Relaxed surfaces of PtGaAl (R-3m)

Miller indices refer to the conventional cell with roughly a = 4.2 Å, c = 20.4 Å. A slab's termination, or an adsorbate's site, needn't be the most stable one. Unless it was free, the lattice is the bulk crystal's, which may come from another functional.

A (01-12) slab (10 Al, 10 Ga and 10 Pt atoms), relaxed in r2SCAN:
30
Lattice="4.1717 0 0 0 7.2793 0 0 0 29.5592" pbc="T T F"
Al 0 0.002 7.439
Ga 2.086 3.639 7.389
Pt 0 2.42 8.014
Pt 2.086 6.057 8.025
Ga 2.086 1.202 8.796
Al 0 4.841 8.801
Al 2.086 6.087 10.54
Ga 0 2.453 10.571
Pt 0 4.869 11.347
Pt 2.086 1.23 11.365
Al 2.086 3.665 12.233
Ga 0 7.27 12.233
Ga 2.086 1.282 13.942
Al 0 4.904 13.925
Pt 0 0.054 14.78
Pt 2.086 3.693 14.78
Al 0 2.483 15.634
Ga 2.086 6.104 15.617
Ga 0 0.116 17.326
Al 2.086 3.721 17.327
Pt 0 2.518 18.212
Pt 2.086 6.156 18.194
Al 2.086 1.3 19.019
Ga 0 4.934 18.988
Al 0 2.545 20.758
Ga 2.086 6.184 20.763
Pt 2.086 1.33 21.534
Pt 0 4.967 21.545
Al 0 0.105 22.121
Ga 2.086 3.747 22.17

A (0001) slab (4 Al, 4 Ga and 4 Pt atoms), relaxed in r2SCAN with the first 6 atoms held:
12
Lattice="4.1717 0 0 -2.0859 3.6128 0 0 0 26.2685" pbc="T T F"
Ga 2.086 1.204 10.526
Pt 0 2.409 11.407
Ga 0 0 12.289
Al 0 2.409 13.979
Pt 0 0 14.842
Al 2.086 1.204 15.705
Al 0 0 7.342
Pt 2.086 1.204 7.989
Al 0 2.409 8.831
Ga 0 0 17.373
Pt 2.086 1.204 18.248
Ga 0 2.409 19.039

A (01-15) slab (10 Al, 10 Ga and 10 Pt atoms), relaxed in r2SCAN with the first 12 atoms held:
30
Lattice="4.1717 0 0 2.0859 9.1348 0 0 0 27.107" pbc="T T F"
Al 2.086 5.423 11.173
Pt 4.172 3.981 11.51
Al 2.086 2.538 11.847
Ga 4.172 8.814 12.544
Pt 2.086 7.358 12.868
Ga 4.172 5.901 13.192
Al 4.172 3.042 13.89
Pt 2.086 1.599 14.226
Al 4.172 0.157 14.563
Ga 2.086 6.433 15.26
Pt 4.172 4.976 15.585
Ga 2.086 3.519 15.909
Ga 2.086 4.293 7.31
Pt 4.173 2.926 7.506
Ga 2.088 1.481 7.744
Al 4.172 7.705 8.635
Pt 2.087 6.308 8.819
Al 4.174 4.867 9.117
Ga 4.174 2.043 9.867
Pt 2.091 0.595 10.139
Ga 2.092 8.266 10.487
Al 2.079 0.672 16.597
Pt 2.08 8.358 16.951
Al 4.169 6.914 17.252
Ga 4.165 4.032 17.957
Pt 2.08 2.601 18.306
Ga 4.169 1.195 18.565
Al 2.081 7.427 19.296
Pt 4.168 6.051 19.564
Al 2.083 4.681 19.699

A (11-20) slab (10 Al, 10 Ga and 10 Pt atoms), relaxed in r2SCAN:
30
Lattice="7.2256 0 0 2.4085 6.8693 0 0 0 22.5634" pbc="T T F"
Ga 7.167 2.531 7.142
Ga 2.467 4.338 7.142
Pt 0 0 7.202
Pt 4.817 3.435 7.177
Al 4.903 0.94 7.257
Al 4.731 5.93 7.257
Pt 3.613 0 9.165
Al 1.192 0.871 9.212
Ga 3.603 2.564 9.228
Pt 1.204 3.435 9.156
Ga 6.031 4.305 9.228
Al 8.442 5.998 9.212
Pt 0 0 11.282
Al 4.817 0.862 11.282
Ga 7.233 2.553 11.282
Pt 4.817 3.435 11.282
Ga 2.401 4.317 11.282
Al 4.817 6.007 11.282
Ga 3.603 2.564 13.336
Ga 6.031 4.305 13.336
Pt 3.613 0 13.398
Al 1.192 0.871 13.351
Pt 1.204 3.435 13.407
Al 8.442 5.998 13.351
Al 4.903 0.94 15.307
Al 4.731 5.93 15.307
Pt 0 0 15.361
Ga 7.167 2.531 15.421
Pt 4.817 3.435 15.387
Ga 2.467 4.338 15.421
